Relaxed structures: Fm-3m K2Pt(110) on Pm-3m BaSnO3(110)

2 cells of K2Pt(110) on 3 of BaSnO3(110), with [001] along [1-11]; the film is strained by −4.7% and −4.7% in the plane and +4.7% along its normal. The learned potential PET-MAD placed the film on the substrate, for up to three pairs of terminations. DFT then relaxed up to 6 Å on each side of the interface, with the rest of the substrate held and the rest of the film rigid, and the same atoms of each slab alone.

The interface (21 Ba, 36 K, 63 O, 18 Pt and 21 Sn atoms), relaxed in r2SCAN+rVV10:
159
Lattice="4.1233 5.8312 0 -8.2465 5.8312 0 0 0 57.6" pbc="T T F"
O -6.184 4.471 7.012
O -2.061 4.47 7.012
O 2.063 4.471 7.012
Ba -4.122 5.684 8.02
Ba 0.001 5.684 8.02
Ba -4.122 11.515 8.02
O 0.001 2.621 8.164
O -4.122 8.452 8.164
O 0.001 8.452 8.164
Sn -2.06 2.974 8.261
Sn 2.063 2.974 8.261
Sn -2.06 8.805 8.261
O -6.185 7.136 9.46
O -2.061 7.136 9.46
O 2.062 7.136 9.46
O -2.065 4.23 9.832
O 2.058 4.23 9.832
O -2.065 10.061 9.832
O -0.001 0.017 11.091
Ba -0.002 2.889 11.142
Sn -6.185 5.826 11.095
O -4.124 5.848 11.091
Sn -2.062 5.826 11.095
O -0.001 5.848 11.091
Sn 2.061 5.826 11.095
Ba -4.126 8.72 11.142
Ba -0.003 8.72 11.142
O -2.062 1.458 12.564
O -6.185 4.373 12.564
O -2.062 4.373 12.564
O 2.062 4.373 12.564
O -6.185 7.289 12.564
O -2.062 7.289 12.564
Ba 0 0 14.022
O -4.123 2.916 14.022
Sn -2.062 2.916 14.022
O 0 2.916 14.022
Sn 2.062 2.916 14.022
Ba -4.123 5.831 14.022
Ba 0 5.831 14.022
O -4.123 8.747 14.022
Sn -2.062 8.747 14.022
O -2.062 1.458 15.48
O -6.185 4.373 15.48
O -2.062 4.373 15.48
O 2.062 4.373 15.48
O -6.185 7.289 15.48
O -2.062 7.289 15.48
O 0 0 16.938
Ba -4.123 2.916 16.938
Ba 0 2.916 16.938
Sn -6.185 5.831 16.938
O -4.123 5.831 16.938
Sn -2.062 5.831 16.938
O 0 5.831 16.938
Sn 2.062 5.831 16.938
Ba -4.123 8.747 16.938
O -2.062 1.458 18.395
O -6.185 4.373 18.395
O -2.062 4.373 18.395
O 2.062 4.373 18.395
O -6.185 7.289 18.395
O -2.062 7.289 18.395
Ba 0 0 19.853
O -4.123 2.916 19.853
Sn -2.062 2.916 19.853
O 0 2.916 19.853
Sn 2.062 2.916 19.853
Ba -4.123 5.831 19.853
Ba 0 5.831 19.853
O -4.123 8.747 19.853
Sn -2.062 8.747 19.853
O -2.062 1.458 21.311
O -6.185 4.373 21.311
O -2.062 4.373 21.311
O 2.062 4.373 21.311
O -6.185 7.289 21.311
O -2.062 7.289 21.311
O -0.004 5.862 22.744
Ba -4.076 2.909 22.78
Ba -0.015 2.907 22.8
Sn -6.192 5.843 22.759
O -4.121 5.843 22.772
Sn -2.051 5.819 22.756
Sn 2.056 5.83 22.763
Ba -4.164 8.761 22.753
O -4.124 11.657 22.776
O -2.039 4.319 24.153
O 2.018 4.327 24.153
O -6.182 7.294 24.21
O -6.18 4.462 24.309
O -2.034 7.227 24.326
O 2.039 7.257 24.291
Ba -4.067 5.849 25.54
O -4.101 8.774 25.525
O -0.024 2.836 25.646
O -4.15 3.027 25.602
Ba 0.075 5.728 25.568
Ba 4.014 5.85 25.625
Sn -2.067 8.778 25.65
Sn -6.174 8.712 25.729
Sn -2.086 2.978 25.823
O 2.027 4.473 26.956
O -2.015 4.67 26.961
O -2.112 8.748 27.602
Pt -6.088 6.853 27.689
Pt 1.897 7.053 27.867
K 0.13 3.355 28.359
K -3.979 3.847 28.454
K -4.407 9.522 28.482
K -1.555 6.54 28.566
K -5.698 5.861 30.846
K -1.324 2.636 31.202
K 0.781 5.819 31.2
Pt 1.808 2.948 31.257
Pt -2.454 5.567 31.314
K -3.375 8.493 31.512
K 0.771 1.411 33.986
K 2.765 4.233 33.986
K -3.352 4.327 33.986
K -1.358 7.148 33.986
Pt 1.768 7.198 33.986
Pt -2.355 10.114 33.986
K -1.358 2.775 36.759
Pt 1.768 2.825 36.76
K -5.481 5.69 36.759
Pt -2.355 5.74 36.76
K 0.772 5.785 36.76
K -3.352 8.7 36.76
K 0.771 1.411 39.533
K 2.765 4.233 39.533
K -3.352 4.327 39.533
K -1.358 7.148 39.533
Pt 1.768 7.198 39.533
Pt -2.355 10.114 39.533
K -1.358 2.775 42.306
Pt 1.768 2.825 42.307
K -5.481 5.69 42.306
Pt -2.355 5.74 42.307
K 0.772 5.785 42.307
K -3.352 8.7 42.307
K 0.771 1.411 45.08
K 2.765 4.233 45.08
K -3.352 4.327 45.08
K -1.358 7.148 45.08
Pt 1.768 7.198 45.08
Pt -2.355 10.114 45.08
K -1.362 2.77 47.82
K -5.485 5.686 47.82
K 0.778 5.791 47.817
K -3.345 8.706 47.817
Pt 1.766 2.824 47.904
Pt -2.357 5.739 47.904
Pt 1.769 7.191 50.491
Pt -2.355 10.106 50.491
K 0.742 1.361 50.638
K -3.381 4.277 50.638
K 2.807 4.282 50.639
K -1.316 7.197 50.639

The strained slab of Fm-3m K2Pt(110) alone (36 K and 18 Pt atoms), relaxed in r2SCAN+rVV10:
54
Lattice="4.1233 5.8312 0 -8.2465 5.8312 0 0 0 35.84" pbc="T T F"
K 0.679 1.351 6.814
K -3.445 4.267 6.814
K 2.744 4.272 6.815
K -1.379 7.188 6.815
Pt 1.707 7.183 6.962
Pt -2.417 10.098 6.962
Pt 1.705 2.811 9.549
Pt -2.419 5.726 9.549
K -1.423 2.758 9.634
K -5.547 5.673 9.634
K 0.716 5.778 9.635
K -3.407 8.694 9.635
K 0.709 1.399 12.373
K 2.702 4.22 12.373
K -3.415 4.315 12.373
K -1.421 7.136 12.373
Pt 1.705 7.186 12.373
Pt -2.418 10.101 12.373
K -1.421 2.762 15.146
Pt 1.705 2.812 15.147
K -5.544 5.678 15.146
Pt -2.418 5.728 15.147
K 0.709 5.772 15.147
K -3.415 8.688 15.147
K 0.709 1.399 17.92
K 2.702 4.22 17.92
K -3.415 4.315 17.92
K -1.421 7.136 17.92
Pt 1.705 7.186 17.92
Pt -2.418 10.101 17.92
K -1.421 2.762 20.693
Pt 1.705 2.812 20.694
K -5.544 5.678 20.693
Pt -2.418 5.728 20.694
K 0.709 5.772 20.694
K -3.415 8.688 20.694
K 0.709 1.399 23.467
K 2.702 4.22 23.466
K -3.415 4.315 23.467
K -1.421 7.136 23.466
Pt 1.705 7.186 23.467
Pt -2.418 10.101 23.467
K -1.425 2.757 26.207
K -5.548 5.673 26.207
K 0.715 5.778 26.204
K -3.408 8.694 26.204
Pt 1.703 2.811 26.29
Pt -2.42 5.727 26.29
Pt 1.706 7.178 28.878
Pt -2.418 10.094 28.878
K 0.679 1.348 29.024
K -3.444 4.264 29.024
K 2.744 4.269 29.026
K -1.379 7.185 29.026
